Relaxed structures from a DFT study of Au on Al's site in NiAl (Pm-3m)

They can include metastable forms and reference structures, such as a clean host or a free molecule. Learned potentials proposed many of the starting structures, and made any amorphous part.

A periodic cell (Al63AuNi64), relaxed in PBEsol:
128
Lattice="11.4477 0 0 0 11.4477 0 0 0 11.4477" pbc="T T T"
Ni 5.728 0.003 0.002
Ni 8.584 0.003 0.002
Ni 5.728 2.859 0.002
Ni 8.583 2.859 0.002
Ni 0.005 5.725 0.003
Ni 2.86 5.725 0.002
Ni 5.733 5.732 -0.001
Ni 8.579 5.732 -0.001
Ni 0.006 8.585 0.003
Ni 2.86 8.584 0.002
Ni 5.733 8.578 -0.001
Ni 8.579 8.578 -0.001
Au 1.434 1.432 1.428
Al 4.245 1.431 1.43
Al 7.156 1.431 1.43
Al 10.066 1.431 1.43
Al 1.433 4.242 1.429
Al 4.306 4.305 1.43
Al 7.156 4.294 1.43
Al 10.006 4.304 1.43
Al 1.433 7.155 1.429
Al 4.295 7.155 1.43
Al 7.156 7.155 1.43
Al 10.018 7.155 1.43
Al 4.306 10.005 1.43
Al 7.156 10.016 1.43
Al 10.006 10.005 1.43
Al 1.433 10.067 1.429
Ni 5.727 0.004 2.858
Ni 8.585 0.004 2.858
Ni 2.939 2.937 2.939
Ni 5.727 2.859 2.858
Ni 8.584 2.858 2.858
Ni 11.374 2.936 2.937
Ni 0.006 5.725 2.856
Ni 2.859 5.725 2.857
Ni 5.733 5.732 2.861
Ni 8.58 5.732 2.861
Ni 0.006 8.585 2.856
Ni 2.859 8.584 2.857
Ni 5.733 8.578 2.861
Ni 8.58 8.578 2.861
Ni 2.939 11.373 2.939
Ni 11.374 11.374 2.937
Al 1.433 1.431 4.245
Al 4.307 1.431 4.306
Al 7.156 1.431 4.293
Al 10.005 1.431 4.305
Al 1.432 4.305 4.305
Al 4.311 4.311 4.309
Al 7.156 4.293 4.291
Al 10.001 4.31 4.309
Al 1.432 7.155 4.292
Al 4.293 7.155 4.29
Al 7.156 7.155 4.297
Al 10.02 7.155 4.29
Al 1.432 10.005 4.305
Al 4.311 9.999 4.309
Al 7.156 10.017 4.291
Al 10.002 10 4.309
Ni 0.005 0.003 5.726
Ni 2.86 0.003 5.727
Ni 8.579 -0.001 5.73
Ni 0.004 2.859 5.726
Ni 2.86 2.859 5.727
Ni 5.734 2.863 5.731
Ni 8.579 2.863 5.73
Ni 0.001 5.732 5.731
Ni 2.863 5.733 5.731
Ni 5.729 5.728 5.725
Ni 8.584 5.728 5.725
Ni 0.001 8.577 5.73
Ni 2.863 8.577 5.731
Ni 5.729 8.582 5.725
Ni 8.585 8.582 5.725
Ni 5.734 11.446 5.731
Al 1.432 1.431 7.154
Al 4.296 1.431 7.154
Al 7.157 1.431 7.153
Al 10.016 1.431 7.154
Al 1.432 4.295 7.154
Al 4.294 4.293 7.154
Al 7.157 4.3 7.153
Al 10.019 4.293 7.154
Al 1.432 7.155 7.154
Al 4.3 7.155 7.154
Al 7.157 7.155 7.153
Al 10.013 7.155 7.154
Al 1.432 10.015 7.154
Al 4.294 10.017 7.154
Al 7.157 10.01 7.153
Al 10.019 10.017 7.154
Ni 0.004 0.004 8.582
Ni 2.861 0.003 8.581
Ni 0.004 2.859 8.582
Ni 2.861 2.859 8.581
Ni 5.735 2.863 8.576
Ni 8.578 2.863 8.576
Ni 0.001 5.732 8.577
Ni 2.864 5.733 8.577
Ni 5.729 5.728 8.581
Ni 8.584 5.728 8.582
Ni 0.001 8.578 8.577
Ni 2.864 8.577 8.577
Ni 5.729 8.582 8.581
Ni 8.584 8.582 8.582
Ni 5.734 11.446 8.576
Ni 8.578 11.446 8.576
Al 4.308 1.431 10.002
Al 7.156 1.431 10.014
Al 10.004 1.431 10.002
Al 1.432 4.305 10.003
Al 4.313 4.311 9.998
Al 7.156 4.293 10.016
Al 10 4.31 9.998
Al 1.432 7.155 10.015
Al 4.293 7.155 10.017
Al 7.156 7.155 10.011
Al 10.019 7.155 10.017
Al 1.432 10.005 10.003
Al 4.312 9.999 9.998
Al 7.156 10.017 10.017
Al 10.001 10 9.998
Al 1.433 1.431 10.063
Ni 2.941 2.937 11.368
Ni 11.372 2.936 11.37
Ni 2.94 11.373 11.368
Ni 11.373 11.374 11.37
